Relaxed structures: amorphous SiO2/HfO2 with an oxide layer of 50% Mg and 50% Ta

Each slab has the added oxide between SiO2 below and HfO2 above. Learned potentials melted, quenched and relaxed it. DFT then relaxed only its middle, for up to 12 steps.

A slab (Hf24Mg4O110Si24Ta4), relaxed in r2SCAN:
166
Lattice="10.5 0 0 0 10.5 0 0 0 29" pbc="T T F"
O 4.976 3.59 5.343
O 7.311 4.863 5.395
O 5.118 6.359 5.404
O 5.819 0.955 5.544
O 6.064 8.851 5.455
O 8.697 2.614 5.649
O 8.28 0.032 5.676
O 0.345 1.408 5.722
O 3.318 1.573 5.822
Si 5.746 4.946 5.86
Si 4.845 2.131 6.095
Si 5.002 7.804 6.133
O 3.46 8.271 6.059
Si 6.719 10.214 6.08
Si 9.296 1.217 6.225
Si 8.514 4.124 6.207
O 9.864 5.05 6.153
Si 1.825 1.175 6.399
O 1.703 10.051 6.405
O 1.164 7.209 6.61
Si 2.095 8.552 6.885
Si 0.31 5.913 7.184
O 5.679 4.941 7.492
O 5.481 2.404 7.605
O 1.847 2.175 7.687
O 7.958 3.794 7.704
O 5.318 7.782 7.733
O 6.62 9.999 7.717
O 9.252 0.925 7.855
O 1.253 4.799 7.917
Si 6.4 3.652 8.176
O 9.771 6.56 8.21
O 2.117 8.838 8.484
Si 1.799 3.466 8.666
Si 5.643 9.071 8.666
O 8.858 8.914 8.884
O 4.357 10.012 8.984
Si 9.076 0.041 9.197
Si 9.516 7.572 9.485
O 0.445 3.125 9.583
O 3.106 3.559 9.571
Si 3.146 9.081 9.678
O 6.531 3.537 9.774
O 10.479 0.426 9.992
O 6.304 8.518 10.005
O 7.916 0.565 10.236
O 3.556 7.61 10.331
O 8.367 6.848 10.368
O 5.918 5.913 10.559
O 0.146 8.098 10.569
Si 0.273 1.917 10.66
Si 6.846 7.213 10.766
O 2.3 9.788 10.842
Si 6.172 4.391 11.084
O 1.705 2.021 11.406
O 2.421 5.297 11.501
O 9.478 2.122 11.646
Ta 2.971 3.501 11.557
Si 1.17 8.89 11.595
O 4.851 3.687 11.696
Si 3.087 6.784 11.688
Si 8.24 1.042 11.794
O 7.326 4.498 12.224
O 6.872 7.67 12.325
O 1.91 7.66 12.355
O 6.957 1.775 12.588
O 4.309 6.565 12.709
O 8.543 10.319 12.741
O 0.672 9.823 12.827
Mg 8.275 8.601 13.303
O 2.942 2.965 13.37
O 4.425 9.106 13.597
Si 7.594 4.911 13.771
Ta 5.508 7.604 13.826
O 8.959 5.817 13.879
O 6.376 5.817 14.339
O 9.961 8.16 14.306
Ta 6.477 1.945 14.426
Si 0.549 9.415 14.396
O 7.782 3.56 14.707
O 4.845 0.859 14.758
O 7.023 8.469 14.797
O 5.335 3.329 14.933
Si 9.724 6.677 15.039
O 1.913 8.93 15.085
Hf 3.503 2.519 15.159
O 10.355 0.084 15.327
Hf 3.726 9.642 15.386
O 0.533 3.115 15.525
O 0.623 6.099 15.506
O 4.776 7.55 15.673
O 2.387 0.893 15.828
O 2.943 4.244 15.828
O 7.184 1.072 15.935
Mg 4.464 5.479 16.165
O 8.724 7.018 16.241
Mg 8.661 10.292 16.395
Ta 0.678 1.638 16.498
Mg 7.535 4.089 16.733
Hf 6.841 7.383 16.69
Hf 1.264 4.801 16.823
O 6.229 5.532 16.991
O 9.351 4.722 17.328
O 4.391 9.764 17.34
O 3.017 5.98 17.405
O 9.528 1.51 17.451
O 4.357 2.086 17.471
O 7.006 9.401 17.462
Hf 5.991 0.87 17.814
O 1.567 2.753 17.886
O 9.659 9.328 17.851
O 7.07 2.659 18.08
O 7.647 7.167 18.672
O 0.89 5.599 18.756
O 2.036 0.252 18.928
Hf 9.349 5.755 18.969
O 2.011 8.089 19.035
Hf 3.188 2.256 19.059
Hf 3.629 9.333 19.143
Hf 8.607 2.112 19.212
Hf 8.12 9.054 19.192
Hf 2.844 6.095 19.288
Hf 0.548 9.423 19.256
O 7.257 0.488 19.361
O 3.687 4.114 19.607
O 4.538 0.639 19.684
O 4.383 7.535 19.733
O 9.387 3.929 19.82
O 9.822 7.757 19.825
O 9.779 0.448 19.863
O 3.127 2.303 21.408
O 8.378 2.299 21.407
O 3.13 5.796 21.402
O 8.377 5.801 21.402
O 3.127 9.312 21.4
O 8.376 9.311 21.399
O 0.403 2.301 21.606
O 5.653 2.298 21.596
O 0.4 5.798 21.6
O 5.651 5.794 21.603
O 0.4 9.302 21.596
O 5.65 9.297 21.6
Hf 4.534 0.548 21.888
Hf 9.784 0.551 21.891
Hf 4.535 4.044 21.893
Hf 9.786 4.047 21.894
Hf 4.54 7.546 21.89
Hf 9.787 7.551 21.887
Hf 1.871 2.299 22.994
Hf 7.118 2.295 22.989
Hf 1.872 5.798 22.985
Hf 7.122 5.795 22.988
Hf 1.871 9.303 22.984
Hf 7.123 9.3 22.985
O 0.718 0.548 23.418
O 5.967 0.548 23.414
O 8.409 0.547 23.363
O 3.16 0.551 23.362
O 3.162 4.05 23.366
O 5.97 4.043 23.418
O 8.41 4.05 23.362
O 0.722 4.052 23.42
O 5.975 7.546 23.414
O 0.725 7.551 23.408
O 3.164 7.552 23.355
O 8.414 7.552 23.356

A slab (Hf24Mg4O110Si24Ta4), relaxed in r2SCAN:
166
Lattice="10.5 0 0 0 10.5 0 0 0 30" pbc="T T F"
O 4.485 0.013 5.294
O 4.401 7.62 5.356
O 4.502 2.638 5.84
O 2.312 8.982 5.934
Si 3.951 9.093 5.893
O 3.802 5.15 6.036
Si 5.057 1.201 6.291
O 6.688 1.162 6.456
Si 4.222 6.594 6.637
O 2.048 3.235 6.668
Si 3.596 3.694 6.684
O 0.42 6.954 7.071
Si 1.615 8.083 7.143
O 8.996 0.065 7.343
O 10.227 4.294 7.293
O 5.656 6.439 7.38
O 4.698 9.013 7.356
O 8.428 6.353 7.569
O 2.917 7.122 7.552
Si 7.608 0.792 7.772
O 4.47 0.941 7.808
Si 0.862 3.185 7.768
Si 9.959 5.845 7.81
O 0.916 9.347 7.944
O 0.477 1.61 7.951
Si 10.395 0.1 8.205
O 4.059 3.789 8.232
Si 6.963 6.134 8.272
Si 5.059 10.08 8.504
O 8.03 2.126 8.643
O 6.933 4.547 8.562
O 6.671 10.283 8.671
O 1.39 3.783 9.195
Si 7.266 3.291 9.447
O 10.248 5.788 9.408
O 7.255 6.97 9.626
Si 4.295 3.176 9.708
O 9.982 10.466 9.783
O 5.844 2.68 9.943
O 4.297 9.996 9.937
O 3.344 1.931 10.12
Si 0.794 4.88 10.225
O 8.371 3.821 10.473
O 4.019 4.321 10.818
O 1.912 5.817 10.889
Si 3.641 0.585 10.962
O 5.37 7.67 11.025
Si 6.765 6.842 11.158
Si 9.421 0.198 11.285
O 6.381 5.268 11.391
O 9.474 1.781 11.571
O 0.184 4.138 11.6
O 0.175 7.706 11.587
O 2.289 0.098 11.682
Si 9.21 3.344 11.734
O 8.109 9.892 11.704
Si 1.604 7.13 11.81
O 2.942 8.041 11.766
Si 4.987 4.785 12.03
O 4.687 0.907 12.169
Si 4.41 7.655 12.325
O 7.572 7.305 12.472
O 10.399 10.137 12.495
Mg 9.235 8.31 12.709
O 4.397 6.068 12.835
O 5.247 3.501 12.966
Mg 6.644 9.93 13.041
Si 1.411 10.389 13.026
O 8.506 3.702 13.095
Si 5.194 1.927 13.341
Mg 1.332 4.561 13.39
O 1.679 6.524 13.368
O 5.123 8.571 13.429
O 6.726 1.424 13.469
O 1.635 9.097 14.004
O 1.528 1.104 14.052
O 2.861 4.036 14.397
Mg 6.538 7.45 14.423
Si 1.332 7.605 14.586
O 4.361 1.795 14.716
Hf 8.026 2.57 14.66
O 10.47 4.743 14.678
O 10.232 7.403 14.817
O 7.46 9.218 14.78
O 9.603 1.636 15.137
O 7.77 6.272 15.437
O 2.414 7.407 15.749
Ta 3.575 3.212 15.82
O 5.363 6.472 15.815
Hf 0.74 0.885 15.916
Ta 9.583 5.712 15.895
O 7.001 1.42 16.028
O 8.24 4.005 16.071
O 5.448 3.794 16.205
O 2.099 2.243 16.523
Hf 7.821 10.092 16.501
O 9.955 9.965 16.639
Ta 6.628 5.244 16.844
Hf 3.786 6.761 17.014
O 2.91 4.849 17.084
O 10.466 4.325 17.262
O 0.115 6.719 17.284
O 0.216 1.727 17.845
Hf 6.021 1.896 17.775
O 4.086 2.115 17.794
O 6.169 10.242 17.804
O 8.226 5.883 17.888
O 1.86 10.291 17.935
Hf 9.022 3.017 18.06
O 8.316 1.072 18.162
O 7.027 3.597 18.193
O 8.327 8.874 18.228
Ta 1.333 5.175 18.312
O 5.525 5.962 18.264
O 2.211 6.844 18.544
O 4.211 8.194 18.452
Hf 10.066 10.457 18.671
Hf 2.368 1.672 18.789
Hf 9.348 7.229 18.796
Hf 2.477 8.834 19.278
O 1.652 3.589 19.423
O 0.026 5.71 19.721
O 0.357 8.689 19.661
Hf 6.885 10.073 19.715
O 6.123 1.502 19.792
O 9.349 2.995 19.913
O 3.755 5.192 20.088
Hf 4.873 6.79 20.052
O 0.855 0.885 20.197
O 8.777 10.21 20.31
O 3.17 10.322 20.404
O 3.603 2.278 20.504
O 6.344 8.298 20.558
O 8.885 7.353 20.842
O 3.214 7.709 21.019
Hf 2.798 4.027 21.311
Hf 10.411 2.223 21.4
Hf 5.317 2.096 21.607
Hf 10.117 5.771 21.729
O 5.889 6.058 21.694
Hf 9.941 9.177 21.693
O 6.143 0.163 21.83
O 1.599 5.534 21.975
Hf 2.502 0.442 22.21
O 9.692 3.867 22.256
Hf 7.364 7.486 22.291
O 9.651 0.699 22.353
O 1.75 2.371 22.382
O 7.172 2.574 22.548
O 4.384 3.994 22.484
O 1.217 9.498 22.514
O 0.13 7.408 22.761
Hf 2.221 7.566 22.765
O 8.307 9.165 22.909
O 4.218 1.185 23.034
O 8.428 5.907 22.997
Hf 5.258 9.75 23.447
Hf 7.94 0.823 23.468
Hf 5.026 5.708 23.507
O 3.338 9.299 23.465
O 5.824 7.778 23.617
Hf 8.064 3.95 23.682
O 3.271 6.439 24.009
O 6.41 4.709 24.481
O 6.498 0.131 24.638
O 8.663 2.295 24.587

A slab (Hf24Mg4O110Si24Ta4), relaxed in r2SCAN:
166
Lattice="10.5 0 0 0 10.5 0 0 0 29" pbc="T T F"
O 0.985 2.749 5.363
O 1.237 5.369 5.49
O 4.037 5.784 5.561
O 2.121 0.061 5.737
O 10.129 0.573 5.738
O 2.299 7.861 5.715
O 9.185 4.072 5.946
O 6.572 4.59 6.049
Si 2.515 6.272 6.038
O 8.583 8.67 6.043
Si 1.067 1.28 6.073
O 7.373 2.01 6.125
Si 0.334 4.105 6.061
O 6.233 7.219 6.109
Si 5.492 5.781 6.375
Si 7.741 3.559 6.577
Si 1.964 9.177 6.612
O 6.373 9.893 6.582
Si 7.108 8.425 6.742
Si 9.562 9.841 6.651
Si 7.122 0.737 7.141
O 0.416 9.106 7.162
O 1.441 1.63 7.642
O 8.574 0.166 7.668
O 0.587 4.054 7.661
O 2.531 6.176 7.656
O 5.068 5.57 7.935
O 2.905 9.26 7.938
O 7.752 3.458 8.233
O 3.155 3.699 8.206
O 7.347 8.009 8.301
O 6.284 1.317 8.397
Si 1.657 3.068 8.378
Si 3.575 5.255 8.49
Si 6.784 2.637 9.257
Si 2.783 8.861 9.478
O 1.381 8.061 9.676
Si 7.749 8.483 9.808
O 9.325 8.932 9.819
O 1.395 2.795 9.939
O 5.501 3.342 9.983
O 3.422 5.469 10.064
O 4.006 7.983 10.08
O 6.752 9.68 10.323
O 2.741 10.241 10.328
O 7.74 2.407 10.536
Si 0.135 8.394 10.639
O 7.68 7.284 10.908
Si 3.958 6.678 11.07
O 9.982 1.546 11.28
O 5.239 1.202 11.411
Si 0.878 2.336 11.396
Si 5.101 2.844 11.508
O 10.196 7.069 11.463
Si 6.283 10.485 11.647
O 0.618 9.531 11.683
Si 8.524 1.915 11.843
O 5.272 6.247 11.799
Si 2.052 10.244 11.793
O 3.627 3.361 11.982
O 2.69 6.652 12.108
O 1.853 1.291 12.213
Si 8.736 7.293 12.178
O 7.678 0.587 12.322
O 0.749 3.683 12.265
Hf 2.367 4.761 12.543
O 5.986 3.407 12.727
Mg 6.593 5.277 12.763
O 2.95 9.379 12.807
O 5.612 9.508 12.752
O 8.728 2.905 13.104
O 8.413 6.015 13.133
O 8.721 8.577 13.078
Si 4.288 9.341 13.686
Mg 8.204 10.069 14.077
Mg 4.697 3.713 14.352
O 2.783 4.658 14.441
O 5.737 5.358 14.57
O 4.538 8.002 14.568
O 9.49 1.065 14.744
O 4.038 0.017 14.76
O 0.063 4.731 14.798
O 6.76 0.583 14.895
Ta 9.516 3.139 14.867
Ta 9.008 6.173 15.133
O 8.143 4.494 15.175
O 0.329 7.019 15.351
O 7.44 7.354 15.386
O 4.354 2.3 15.629
Ta 5.377 6.737 15.7
O 0.803 2.501 15.792
Hf 2.574 1.354 15.935
O 1.09 10.246 15.86
Si 10.039 0.231 16.011
Hf 1.834 5.714 16.038
O 9.056 9.41 15.986
Ta 5.479 0.594 16.127
O 3.915 5.893 16.439
O 8.979 2.843 16.737
Mg 0.626 8.454 16.666
O 8.964 6.307 17.115
O 6.105 9.52 17.1
O 3.617 0.237 17.235
O 2.146 7.423 17.26
Hf 7.915 8.255 17.399
O 6.221 6.948 17.511
O 9.96 0.766 17.573
O 0.918 4.827 17.581
O 6.283 1.498 17.656
O 2.297 2.205 17.76
Hf 0.372 2.837 17.897
Hf 7.687 2.852 18.304
O 9.834 8.382 18.254
O 6.308 4.177 18.539
O 9.403 3.946 18.976
Hf 9.854 5.924 18.979
Hf 2.786 0.667 19.117
Hf 2.696 7.891 19.104
O 7.798 9.535 19.063
O 1.433 9.557 19.124
Hf 6.099 5.928 19.231
Hf 5.932 10.49 19.178
O 4.178 9.418 19.323
Hf 9.856 10.177 19.298
O 0.781 1.546 19.634
O 7.978 6.667 19.598
O 4.54 1.466 19.723
O 7.988 1.512 19.693
O 4.329 6.741 19.669
O 1.019 6.806 19.715
O 2.691 0.256 21.325
O 6.2 0.26 21.323
O 9.701 0.259 21.318
O 2.689 5.508 21.327
O 6.198 5.513 21.323
O 9.696 5.513 21.329
O 2.694 2.78 21.525
O 6.197 2.784 21.515
O 9.695 2.787 21.516
O 2.704 8.033 21.522
O 6.203 8.036 21.513
O 9.706 8.034 21.521
Hf 0.943 1.666 21.808
Hf 4.447 1.669 21.81
Hf 7.948 1.669 21.804
Hf 0.953 6.917 21.815
Hf 4.453 6.92 21.808
Hf 7.953 6.92 21.809
Hf 2.695 4.252 22.91
Hf 6.198 4.254 22.904
Hf 9.695 4.253 22.91
Hf 2.704 9.502 22.91
Hf 6.206 9.502 22.905
Hf 9.706 9.505 22.906
O 0.947 0.291 23.279
O 4.449 0.293 23.278
O 7.957 0.293 23.273
O 0.941 3.1 23.337
O 4.449 3.104 23.335
O 7.945 3.103 23.333
O 0.947 5.541 23.287
O 4.445 5.544 23.276
O 7.944 5.545 23.282
O 0.957 8.349 23.342
O 4.459 8.352 23.337
O 7.952 8.352 23.334

A slab (Hf24Mg4O110Si24Ta4), relaxed in r2SCAN:
166
Lattice="10.5 0 0 0 10.5 0 0 0 29" pbc="T T F"
O 5.09 1.649 5.44
O 3.092 10.142 5.422
O 2.459 2.173 5.455
O 7.808 2.2 5.705
O 2.63 7.328 5.729
Si 3.602 1.123 5.925
O 10.441 2.784 6.02
O 6.095 4.151 5.966
O 2.141 4.635 6.113
O 9.418 0.23 6.183
Si 6.279 2.517 6.157
O 0.182 6.115 6.175
Si 3.26 8.761 6.272
Si 1.507 3.139 6.352
Si 9.194 1.832 6.481
Si 1.749 6.162 6.505
O 4.846 8.746 6.496
O 8.343 5.433 6.612
O 9.32 8.074 6.739
O 6.265 6.781 6.912
Si 6.777 5.261 6.957
O 7.219 9.412 7.035
Si 9.443 6.507 7.111
Si 8.832 9.543 7.136
Si 6.088 8.315 7.402
O 3.617 1.126 7.556
O 6.202 2.205 7.755
O 2.619 8.9 7.75
O 1.699 2.822 7.947
O 8.988 1.961 8.106
O 1.749 6.509 8.113
O 6.53 4.688 8.456
Si 3.077 2.262 8.583
O 9.324 9.931 8.634
O 4.138 3.494 8.683
O 9.465 6.393 8.743
Si 5.746 3.326 8.834
Si 2.61 7.685 8.825
O 5.972 8.357 9.035
O 3.969 6.852 9.139
Si 9.22 0.884 9.339
O 0.454 4.19 9.956
Si 9.926 5.481 10.048
O 10.449 1.521 10.132
O 2.467 2.118 10.094
Si 5.191 7.389 10.123
O 1.754 8.256 10.078
O 6.368 3.306 10.38
O 8.092 0.503 10.535
Si 0.976 2.721 10.515
O 8.525 4.834 10.502
O 6.038 6.034 10.624
Si 7.002 4.818 11.021
O 0.045 6.549 11.115
O 9.916 9.164 11.105
Si 0.613 8.072 11.195
O 4.609 8.095 11.387
O 7.386 8.323 11.477
Si 8.379 9.525 11.511
Mg 6.896 1.787 11.585
O 0.965 2.82 12.124
O 5.149 1.458 12.174
O 7.142 4.601 12.598
Mg 5.918 7.779 12.74
O 1.267 8.443 12.663
O 8.316 10.182 12.999
O 7.476 2.033 13.45
Si 4.615 2.068 13.527
O 3.008 2.017 13.623
Si 1.446 2.328 13.581
O 0.732 0.87 13.94
O 5.101 3.604 13.979
O 4.887 6.702 14.12
O 5.89 9.198 14.113
Ta 1.068 9.504 14.193
Ta 6.993 0.171 14.33
Ta 7.415 3.743 14.401
O 1.166 3.554 14.601
O 5.257 1.144 14.752
O 9.207 4.137 14.81
O 2.636 9.409 15.046
Ta 4.531 5.213 15.244
Mg 4.39 8.375 15.19
O 10.355 8.518 15.213
O 6.519 5.126 15.451
Si 0.12 4.328 15.593
O 2.867 6.115 15.568
O 8.233 6.83 15.581
O 7.859 10.158 15.821
O 0.24 5.952 15.869
O 7.225 2.705 15.963
Si 9.698 7.231 16.026
O 3.806 3.557 16.253
Mg 5.274 2.182 16.392
O 0.394 3.592 17.017
O 4.849 6.046 17.063
O 4.031 8.504 17.223
Hf 7.194 6.145 17.251
O 1.3 1.03 17.542
O 3.82 1.142 17.452
Hf 2.779 6.644 17.483
O 9.428 7.649 17.584
O 1.51 8.243 17.63
O 6.719 8.179 17.619
O 6.382 1.099 17.695
O 8.931 1.23 17.693
Hf 2.496 2.819 17.662
O 6.267 4.287 17.851
Hf 2.664 9.974 17.891
Hf 7.736 10.027 17.878
O 8.755 4.936 17.95
Hf 7.817 2.944 18.091
O 2.261 4.823 18.161
Hf 0.115 4.511 18.975
Hf 10.401 1.159 19.067
O 4.022 2.994 19.129
Hf 5.241 8.191 19.051
Hf 0.104 8.258 19.114
Hf 5.087 1.186 19.213
Hf 4.89 4.867 19.172
O 9.272 9.802 19.2
O 3.832 6.663 19.299
O 9.354 2.942 19.44
O 3.977 9.899 19.394
O 1.314 2.807 19.498
O 0.754 6.384 19.541
O 6.424 6.373 19.479
O 1.312 9.921 19.559
O 6.507 9.89 19.585
O 6.601 2.649 19.693
O 0.091 1.131 21.229
O 5.341 1.126 21.241
O 0.087 4.627 21.23
O 5.337 4.621 21.243
O 0.089 8.129 21.231
O 5.338 8.117 21.242
O 2.621 1.126 21.425
O 7.869 1.124 21.434
O 2.616 4.63 21.427
O 7.863 4.621 21.443
O 2.618 8.129 21.427
O 7.867 8.123 21.438
Hf 1.503 2.877 21.708
Hf 6.752 2.871 21.729
Hf 1.502 6.378 21.711
Hf 6.752 6.372 21.729
Hf 1.503 9.878 21.711
Hf 6.755 9.873 21.725
Hf 4.087 1.124 22.822
Hf 9.344 1.125 22.82
Hf 4.085 4.625 22.823
Hf 9.344 4.622 22.821
Hf 4.085 8.124 22.823
Hf 9.342 8.124 22.821
O 0.139 2.877 23.187
O 2.94 2.877 23.238
O 5.382 2.872 23.202
O 0.138 6.375 23.188
O 2.94 6.379 23.242
O 5.383 6.37 23.202
O 0.138 9.88 23.186
O 2.939 9.876 23.245
O 5.382 9.874 23.192
O 8.197 2.871 23.255
O 8.198 6.375 23.251
O 8.196 9.876 23.251

A slab (Hf24Mg4O110Si24Ta4), relaxed in r2SCAN:
166
Lattice="10.5 0 0 0 10.5 0 0 0 29" pbc="T T F"
O 4.387 8.602 5.223
O 2.157 7.042 5.363
O 7.006 9.18 5.388
O 1.742 9.541 5.441
O 4.971 0.527 5.633
O 9.665 8.575 5.651
Si 2.89 8.423 5.798
Si 5.517 9.542 5.94
O 10.315 5.756 6.043
O 5.868 2.868 6.078
O 2.182 4.626 6.103
O 7.888 6.806 6.147
O 10.125 0.453 6.171
O 8.047 4.34 6.247
Si 8.16 8.385 6.222
Si 1.388 6 6.34
Si 0.329 9.527 6.261
O 3.144 2.26 6.386
Si 4.702 1.822 6.544
O 0.4 2.81 6.561
Si 8.85 5.644 6.711
Si 1.938 3.24 6.865
Si 7.188 3.207 6.969
Si 9.874 1.693 7.143
O 8.286 2.009 7.125
O 3.113 8.473 7.415
O 5.635 9.435 7.553
O 8.072 8.752 7.816
O 0.643 9.047 7.798
O 1.496 6.551 7.872
O 4.987 1.571 8.137
O 8.966 5.626 8.335
Si 1.843 8.073 8.34
O 6.578 3.609 8.439
O 1.97 3.516 8.45
O 10.328 1.296 8.627
Si 6.776 9.222 8.68
Si 5.577 2.625 9.278
O 6.167 8.105 9.632
O 7.208 10.479 9.555
Si 2.607 3.007 9.828
O 4.196 3.242 9.922
Si 8.716 6.055 9.901
O 2.298 8.192 9.864
Si 0.41 1.16 10.123
O 2.022 1.504 10.056
O 9.129 7.52 10.3
O 7.122 5.806 10.368
O 6.455 2.109 10.546
O 9.696 4.935 10.651
O 4.404 6.598 10.72
Si 6.026 6.957 10.741
O 1.881 4.003 10.944
Si 6.685 0.554 10.991
O 10.342 2.402 11.114
Si 3.092 7.513 11.109
O 0.004 10.43 11.066
Si 0.244 3.969 11.313
Mg 9.169 8.985 11.492
O 5.311 0.044 11.635
O 2.027 6.636 11.914
O 3.573 8.716 12.12
O 7.697 10.351 12.095
O 6.279 7.601 12.204
Mg 2.538 4.933 12.743
Mg 0.385 0.967 12.84
O 2.217 0.53 12.909
O 0.453 4.282 12.908
Hf 5.983 9.306 13.098
O 9.631 8.015 13.261
Si 2.982 9.725 13.286
Mg 0.985 7.357 13.437
O 4.095 4.251 13.706
O 8.59 4.302 14.031
O 10.318 2.115 14.237
Si 10.08 3.666 14.199
O 2.07 8.775 14.293
O 4.292 9.848 14.316
O 1.911 5.901 14.388
O 7.327 8.855 14.461
Si 8.751 8.141 14.635
Ta 4.561 4.124 15.435
O 8.611 6.727 15.46
O 9.663 9.2 15.496
O 10.457 4.526 15.593
O 6.274 4.944 15.635
Ta 8.152 4.843 15.835
O 2.34 3.4 15.934
O 5.024 2.392 16.003
O 8.125 2.896 16.121
Ta 1.751 5.32 16.112
Hf 3.061 9.144 16.105
O 1.261 0.15 16.331
O 4.681 8.152 16.524
O 3.713 5.382 16.6
O 1.745 7.322 16.587
Si 10.322 9.964 16.694
O 3.519 0.533 17.321
Hf 1.715 1.991 17.331
O 9.461 0.564 17.511
O 6.44 0.368 17.73
Ta 5.074 1.666 17.792
O 8.559 4.739 17.829
Hf 8.549 2.42 17.935
O 0.028 2.918 18.033
O 0.024 8.958 17.983
O 1.364 5.239 18.095
O 2.923 8.836 18.226
O 3.345 2.864 18.305
O 6.46 2.994 18.34
Hf 4.707 7.521 18.379
Hf 1.326 7.411 18.608
O 6.165 6.26 18.692
O 1.404 0.84 19.162
O 3.207 6.506 19.252
Hf 10.204 4.69 19.382
Hf 3.067 4.513 19.514
Hf 6.705 4.614 19.531
O 10.237 6.607 19.462
Hf 10.019 10.227 19.576
Hf 3.056 10.306 19.57
O 4.833 0.949 19.671
O 8.377 1.063 19.676
Hf 6.778 10.317 19.675
O 5.091 8.863 19.877
O 8.359 9.046 20.019
O 8.482 3.723 20.073
O 4.902 3.979 20.141
O 1.381 3.755 20.172
O 1.363 8.934 20.154
O 3.154 4.889 21.732
O 6.656 4.885 21.731
O 10.154 4.888 21.73
O 3.161 10.134 21.727
O 6.655 10.137 21.729
O 10.162 10.139 21.726
O 3.157 2.361 21.918
O 6.653 2.36 21.922
O 10.155 2.363 21.924
O 3.155 7.609 21.928
O 6.659 7.607 21.919
O 10.151 7.611 21.925
Hf 1.406 3.478 22.21
Hf 4.904 3.48 22.212
Hf 8.403 3.478 22.213
Hf 1.404 8.725 22.21
Hf 4.908 8.726 22.211
Hf 8.405 8.727 22.21
Hf 3.158 0.89 23.309
Hf 6.654 0.892 23.313
Hf 10.156 0.89 23.311
Hf 3.152 6.139 23.317
Hf 6.655 6.141 23.314
Hf 10.15 6.14 23.316
O 1.409 2.036 23.734
O 4.903 2.041 23.74
O 8.403 2.04 23.739
O 1.402 4.844 23.686
O 4.902 4.848 23.687
O 8.403 4.848 23.686
O 1.399 7.286 23.74
O 4.908 7.289 23.738
O 8.401 7.292 23.745
O 1.409 10.094 23.681
O 4.909 10.097 23.684
O 8.409 10.101 23.678
